Relaxed structures: Ag(001) on Y2Si2O7(111) (thortveitite structure)

The metal film is strained to fit the substrate, and the learned potential PET-MAD placed it. DFT then relaxed the substrate's upper half and the film's two nearest planes, with the rest of the film rigid.

The interface (44 Ag, 42 O, 12 Si and 12 Y atoms), relaxed in r2SCAN+rVV10:
110
Lattice="4.7687 7.7443 0 -6.5275 7.7443 0 0 0 28.1838" pbc="T T F"
O -4.476 7.568 5.5
O 1.172 7.568 5.5
O 0.054 3.977 5.797
O -0.826 11.721 5.797
Y -3.905 5.251 6.072
Y 1.743 5.251 6.072
O -1.197 1.606 6.3
O -2.076 9.35 6.3
Si -3.348 8.263 6.473
Si 2.3 8.263 6.473
O -2.489 3.855 6.63
O -3.368 11.599 6.63
Si -1.007 3.266 6.777
O -2.454 6.92 6.782
O 3.194 6.92 6.782
Si -1.887 11.01 6.777
Y -6.134 7.64 7.173
Y -0.486 7.64 7.173
O -4.32 8.92 7.596
O 1.328 8.92 7.596
O -4.836 6.021 7.923
O 0.812 6.021 7.923
O -0.431 3.315 8.317
O -1.311 11.06 8.317
O -0.126 0.644 9.217
Y 1.426 2.353 9.202
O -1.005 8.388 9.217
Y 0.546 10.097 9.202
Si -4.184 5.828 9.404
Si 1.464 5.828 9.404
O -3.308 4.454 9.479
O 2.34 4.454 9.479
O -3.219 7.075 9.834
O 2.429 7.075 9.834
Y -1.331 3.969 10.295
Si -2.239 8.296 10.275
Si 3.405 8.298 10.272
O -3.13 9.656 10.261
O 2.516 9.658 10.258
Y -2.211 11.713 10.299
O 0.181 5.723 10.419
O -0.701 13.469 10.417
O 0.483 3 11.268
O -0.39 10.739 11.251
O -1.593 8.054 11.757
O 4.039 8.055 11.755
O -2.11 5.059 11.993
O -2.988 12.79 12.011
Y -0.338 6.404 12.473
Y -1.215 14.166 12.466
O -3.964 7.067 12.745
O 1.679 7.036 12.754
Si 0.024 10.795 12.836
Si 0.907 3.02 12.852
Si -3.117 5.71 13.076
Si 2.534 5.686 13.101
O -4.273 9.978 13.142
O 1.357 9.99 13.157
O 1.239 4.649 13.308
O 0.36 12.421 13.264
Y 2.918 8.749 13.629
Y -2.693 8.779 13.629
O -0.318 2.526 13.777
O -1.216 10.37 13.77
O -2.012 6.337 14.123
O 3.65 6.348 14.117
Ag -0.802 11.116 16.21
Ag -0.22 2.094 16.284
Ag 0.494 4.893 16.387
Ag -2.182 5.499 16.357
Ag -4.835 6.231 16.391
Ag 3.814 6.981 16.395
Ag 1.153 7.684 16.4
Ag 1.857 10.434 16.364
Ag -3.442 11.807 16.399
Ag -1.491 8.336 16.517
Ag -4.139 9.009 16.455
Ag -1.229 3.787 18.439
Ag 2.861 8.728 18.442
Ag 0.886 12.191 18.407
Ag -1.738 12.9 18.428
Ag 1.404 3.07 18.472
Ag 2.157 5.889 18.474
Ag -0.504 6.571 18.489
Ag -3.171 7.252 18.51
Ag -5.828 7.992 18.465
Ag 0.197 9.425 18.493
Ag -2.45 10.129 18.484
Ag -0.251 2.01 20.58
Ag 0.456 4.826 20.58
Ag -2.191 5.53 20.58
Ag -4.838 6.234 20.58
Ag 3.811 6.938 20.58
Ag 1.164 7.642 20.58
Ag -1.484 8.346 20.58
Ag -4.131 9.05 20.58
Ag 1.871 10.458 20.58
Ag -0.777 11.162 20.58
Ag -3.424 11.866 20.58
Ag 1.427 3.066 22.617
Ag -1.221 3.77 22.617
Ag 2.134 5.882 22.617
Ag -0.514 6.586 22.617
Ag -3.161 7.29 22.617
Ag -5.808 7.994 22.617
Ag 2.841 8.698 22.617
Ag 0.193 9.402 22.617
Ag -2.454 10.106 22.617
Ag 0.901 12.218 22.617
Ag -1.747 12.922 22.617

The substrate's slab alone (42 O, 12 Si and 12 Y atoms), relaxed in r2SCAN+rVV10:
66
Lattice="4.7687 7.7443 0 -6.5275 7.7443 0 0 0 28.1838" pbc="T T F"
O -4.476 7.568 5.5
O 1.172 7.568 5.5
O 0.054 3.977 5.797
O -0.826 11.721 5.797
Y -3.905 5.251 6.072
Y 1.743 5.251 6.072
O -1.197 1.606 6.3
O -2.076 9.35 6.3
Si -3.348 8.263 6.473
Si 2.3 8.263 6.473
O -2.489 3.855 6.63
O -3.368 11.599 6.63
Si -1.007 3.266 6.777
O -2.454 6.92 6.782
O 3.194 6.92 6.782
Si -1.887 11.01 6.777
Y -6.134 7.64 7.173
Y -0.486 7.64 7.173
O -4.32 8.92 7.596
O 1.328 8.92 7.596
O -4.836 6.021 7.923
O 0.812 6.021 7.923
O -0.431 3.315 8.317
O -1.311 11.06 8.317
O -0.126 0.644 9.217
Y 1.426 2.353 9.202
O -1.005 8.388 9.217
Y 0.546 10.097 9.202
Si -4.184 5.828 9.404
Si 1.464 5.828 9.404
O -3.308 4.454 9.479
O 2.34 4.454 9.479
O -3.219 7.075 9.834
O 2.429 7.075 9.834
Y -1.33 3.97 10.314
Si -2.242 8.294 10.263
Si 3.407 8.294 10.263
O -3.13 9.655 10.273
O 2.519 9.655 10.273
Y -2.209 11.714 10.315
O 0.173 5.724 10.411
O -0.706 13.468 10.412
O 0.515 3.013 11.262
O -0.364 10.757 11.262
O -1.595 8.043 11.736
O 4.056 8.043 11.735
O -2.122 5.044 12.027
O -2.998 12.786 12.032
Y -0.352 6.378 12.485
Y -1.23 14.124 12.485
O 1.649 7.052 12.74
O -3.997 7.051 12.752
Si 0.899 3.035 12.867
Si 0.02 10.777 12.867
Si -3.115 5.719 13.119
Si 2.532 5.723 13.116
O -4.317 9.947 13.211
O 1.33 9.944 13.214
O 1.251 4.664 13.318
O 0.372 12.406 13.318
Y -2.68 8.762 13.546
Y 2.969 8.759 13.546
O -0.362 2.56 13.733
O -1.242 10.303 13.732
O -2.025 6.431 14.12
O 3.616 6.447 14.118

The strained film alone (44 Ag atoms), relaxed in r2SCAN+rVV10:
44
Lattice="4.7687 7.7443 0 -6.5275 7.7443 0 0 0 28.1838" pbc="T T F"
Ag -0.249 2.017 16.367
Ag 0.461 4.839 16.387
Ag -2.191 5.524 16.383
Ag -4.837 6.235 16.391
Ag 3.81 6.94 16.39
Ag 1.164 7.652 16.385
Ag -1.485 8.338 16.42
Ag -4.129 9.045 16.401
Ag 1.866 10.452 16.384
Ag -0.784 11.151 16.355
Ag -3.429 11.866 16.392
Ag 1.424 3.068 18.469
Ag -1.222 3.772 18.462
Ag 2.136 5.884 18.471
Ag -0.513 6.585 18.472
Ag -3.165 7.286 18.48
Ag -5.814 7.998 18.461
Ag 2.844 8.701 18.461
Ag 0.194 9.408 18.471
Ag -2.451 10.112 18.468
Ag 0.897 12.212 18.458
Ag -1.744 12.918 18.464
Ag -0.251 2.01 20.58
Ag 0.456 4.826 20.58
Ag -2.191 5.53 20.58
Ag -4.838 6.234 20.58
Ag 3.811 6.938 20.58
Ag 1.164 7.642 20.58
Ag -1.484 8.346 20.58
Ag -4.131 9.05 20.58
Ag 1.871 10.458 20.58
Ag -0.777 11.162 20.58
Ag -3.424 11.866 20.58
Ag 1.427 3.066 22.617
Ag -1.221 3.77 22.617
Ag 2.134 5.882 22.617
Ag -0.514 6.586 22.617
Ag -3.161 7.29 22.617
Ag -5.808 7.994 22.617
Ag 2.841 8.698 22.617
Ag 0.193 9.402 22.617
Ag -2.454 10.106 22.617
Ag 0.901 12.218 22.617
Ag -1.747 12.922 22.617

The substrate's slab alone (42 O, 12 Si and 12 Y atoms), relaxed in r2SCAN+rVV10:
66
Lattice="4.7687 7.7443 0 -6.5275 7.7443 0 0 0 28.1838" pbc="T T F"
O -4.476 7.568 5.5
O 1.172 7.568 5.5
O 0.054 3.977 5.797
O -0.826 11.721 5.797
Y -3.905 5.251 6.072
Y 1.743 5.251 6.072
O -1.197 1.606 6.3
O -2.076 9.35 6.3
Si -3.348 8.263 6.473
Si 2.3 8.263 6.473
O -2.489 3.855 6.63
O -3.368 11.599 6.63
Si -1.007 3.266 6.777
O -2.454 6.92 6.782
O 3.194 6.92 6.782
Si -1.887 11.01 6.777
Y -6.134 7.64 7.173
Y -0.486 7.64 7.173
O -4.32 8.92 7.596
O 1.328 8.92 7.596
O -4.836 6.021 7.923
O 0.812 6.021 7.923
O -0.431 3.315 8.317
O -1.311 11.06 8.317
O -0.126 0.644 9.217
Y 1.426 2.353 9.202
O -1.005 8.388 9.217
Y 0.546 10.097 9.202
Si -4.184 5.828 9.404
Si 1.464 5.828 9.404
O -3.308 4.454 9.479
O 2.34 4.454 9.479
O -3.219 7.075 9.834
O 2.429 7.075 9.834
O -3.127 9.659 10.242
O 2.521 9.659 10.242
Y -1.332 3.966 10.316
Si -2.245 8.297 10.257
Si 3.403 8.297 10.257
Y -2.211 11.711 10.316
O 0.176 5.724 10.413
O -0.703 13.468 10.413
O 0.511 3.016 11.279
O -0.368 10.76 11.279
O -1.595 8.051 11.729
O 4.053 8.051 11.729
O -2.126 5.075 12.021
O -3.005 12.82 12.021
Y -0.344 6.39 12.479
Y -1.223 14.134 12.479
O -4 7.094 12.776
O 1.648 7.094 12.777
Si 0.993 3.042 12.86
Si 0.114 10.786 12.861
Si -3.115 5.754 13.117
Si 2.533 5.754 13.117
O -4.121 10.091 13.105
O 1.528 10.091 13.105
O 1.25 4.692 13.314
O 0.371 12.437 13.314
Y -2.615 8.773 13.565
Y 3.033 8.773 13.565
O -0.162 2.436 13.8
O -1.041 10.181 13.8
O -2.015 6.458 14.117
O 3.633 6.458 14.118

The strained film alone (44 Ag atoms), relaxed in r2SCAN+rVV10:
44
Lattice="4.7687 7.7443 0 -6.5275 7.7443 0 0 0 28.1838" pbc="T T F"
Ag 0.333 2.253 16.126
Ag -2.314 2.957 16.126
Ag 1.04 5.069 16.126
Ag -1.607 5.773 16.126
Ag -4.254 6.477 16.126
Ag 4.394 7.181 16.126
Ag 1.747 7.885 16.126
Ag -0.9 8.589 16.126
Ag -3.547 9.293 16.126
Ag -0.193 11.405 16.126
Ag -2.84 12.109 16.126
Ag 2.011 3.308 18.222
Ag -0.636 4.012 18.222
Ag -3.284 4.716 18.222
Ag 2.718 6.124 18.222
Ag 0.071 6.828 18.222
Ag -2.577 7.532 18.222
Ag -5.224 8.236 18.222
Ag 3.425 8.94 18.222
Ag 0.778 9.644 18.222
Ag -1.869 10.348 18.222
Ag -1.162 13.164 18.222
Ag 0.334 2.251 20.364
Ag -2.313 2.955 20.364
Ag 1.041 5.067 20.364
Ag -1.606 5.771 20.364
Ag -4.253 6.475 20.364
Ag 4.396 7.179 20.364
Ag 1.748 7.883 20.364
Ag -0.899 8.587 20.364
Ag -3.546 9.291 20.364
Ag -0.192 11.403 20.364
Ag -2.839 12.107 20.364
Ag 2.011 3.307 22.401
Ag -0.636 4.011 22.401
Ag -3.283 4.715 22.401
Ag 2.718 6.123 22.401
Ag 0.071 6.827 22.401
Ag -2.576 7.531 22.401
Ag -5.223 8.235 22.401
Ag 3.426 8.939 22.401
Ag 0.778 9.643 22.401
Ag -1.869 10.347 22.401
Ag -1.162 13.163 22.401
